Relaxed surfaces of AlGa2TaSb2O12 (P2/c)

Miller indices refer to the conventional cell with roughly a = 4.6 Å, b = 16.6 Å, c = 5.0 Å, beta = 90.4°. A slab's termination, or an adsorbate's site, needn't be the most stable one. Unless it was free, the lattice is the bulk crystal's, which may come from another functional.

A (010) slab (2 Al, 4 Ga, 24 O, 4 Sb and 2 Ta atoms), relaxed in r2SCAN:
36
Lattice="4.5437 0 0 -0.0278 4.9643 0 0 0 30.3123" pbc="T T F"
O 3.459 2.63 7.473
O 1.043 4.816 7.473
Al -0.007 1.241 8.036
Ta 2.251 3.723 8.462
O 3.339 0.348 8.981
O 1.191 2.135 8.981
O 3.292 2.871 10.18
O 1.21 4.575 10.18
Sb 2.265 1.241 10.58
Ga -0.021 3.723 11.477
O 3.506 0.376 11.764
O 1.024 2.106 11.764
O 3.48 2.863 12.975
O 1.022 4.583 12.975
Ga -0.007 1.241 13.243
Sb 2.251 3.723 14.196
O 3.324 0.407 14.55
O 1.206 2.075 14.55
O 3.31 2.89 15.762
O 1.192 4.557 15.762
Sb 2.265 1.241 16.116
Ga -0.021 3.723 17.069
O 3.494 0.381 17.337
O 1.036 2.101 17.337
O 3.492 2.858 18.548
O 1.01 4.588 18.548
Ga -0.007 1.241 18.836
Sb 2.251 3.723 19.732
O 3.306 0.389 20.132
O 1.224 2.093 20.132
O 3.325 2.83 21.331
O 1.177 4.617 21.331
Ta 2.265 1.241 21.85
Al -0.021 3.723 22.276
O 3.473 0.148 22.839
O 1.057 2.334 22.839

A (010) slab with H added as an adsorbate (4 Al, 8 Ga, 1 H, 48 O, 8 Sb and 4 Ta atoms, net moment 0.8 μB), relaxed in r2SCAN with the first 54 atoms held:
73
Lattice="4.516 4.9643 0 -4.5715 4.9643 0 0 0 30.3123" pbc="T T F"
O -1.085 2.63 6.223
O -3.5 4.816 6.223
O 1.043 4.816 6.223
O -1.113 7.595 6.223
Al -0.007 1.241 6.786
Al -0.035 6.205 6.786
Ta -2.293 3.723 7.212
Ta 2.251 3.723 7.212
O 1.191 2.135 7.731
O -1.233 5.312 7.731
O 3.311 5.312 7.731
O 1.163 7.099 7.731
O -1.252 2.871 8.93
O -3.334 4.575 8.93
O 1.21 4.575 8.93
O -1.28 7.835 8.93
Sb -2.307 6.205 9.33
Sb 2.237 6.205 9.33
Ga -0.021 3.723 10.227
Ga -0.049 8.688 10.227
O 1.024 2.106 10.514
O -1.065 5.34 10.514
O 3.479 5.34 10.514
O 0.996 7.07 10.514
O -1.064 2.863 11.725
O -3.521 4.583 11.725
O 1.022 4.583 11.725
O -1.092 7.827 11.725
Ga -0.007 1.241 11.993
Ga -0.035 6.205 11.993
Sb -2.293 3.723 12.946
Sb 2.251 3.723 12.946
O 1.206 2.075 13.3
O -1.248 5.372 13.3
O 3.296 5.372 13.3
O 1.178 7.039 13.3
O -1.234 2.89 14.512
O -3.351 4.557 14.512
O 1.192 4.557 14.512
O -1.262 7.854 14.512
Sb -2.307 6.205 14.866
Sb 2.237 6.205 14.866
Ga -0.021 3.723 15.819
Ga -0.049 8.688 15.819
O 1.036 2.101 16.087
O -1.078 5.345 16.087
O 3.466 5.345 16.087
O 1.009 7.065 16.087
O -1.051 2.858 17.298
O -3.534 4.588 17.298
O 1.01 4.588 17.298
O -1.079 7.823 17.298
Ga -0.007 1.241 17.586
Ga -0.035 6.205 17.586
Sb -2.327 3.676 18.465
Sb 2.255 3.733 18.498
O 1.238 2.1 18.919
O 3.277 5.363 18.907
O 1.155 6.997 18.936
O -1.224 5.366 18.953
O -1.213 2.799 20.14
O -3.35 4.636 20.129
O 1.206 4.587 20.152
O -1.293 7.89 20.186
Ta -2.141 6.117 20.524
Ta 2.194 6.243 20.628
Al -0.035 3.735 21.035
Al -0.054 8.764 21.073
O 1.007 7.342 21.628
O -1.037 5.091 21.657
O 3.503 5.231 21.666
O 0.941 2.344 21.757
H 0.309 1.654 22.049
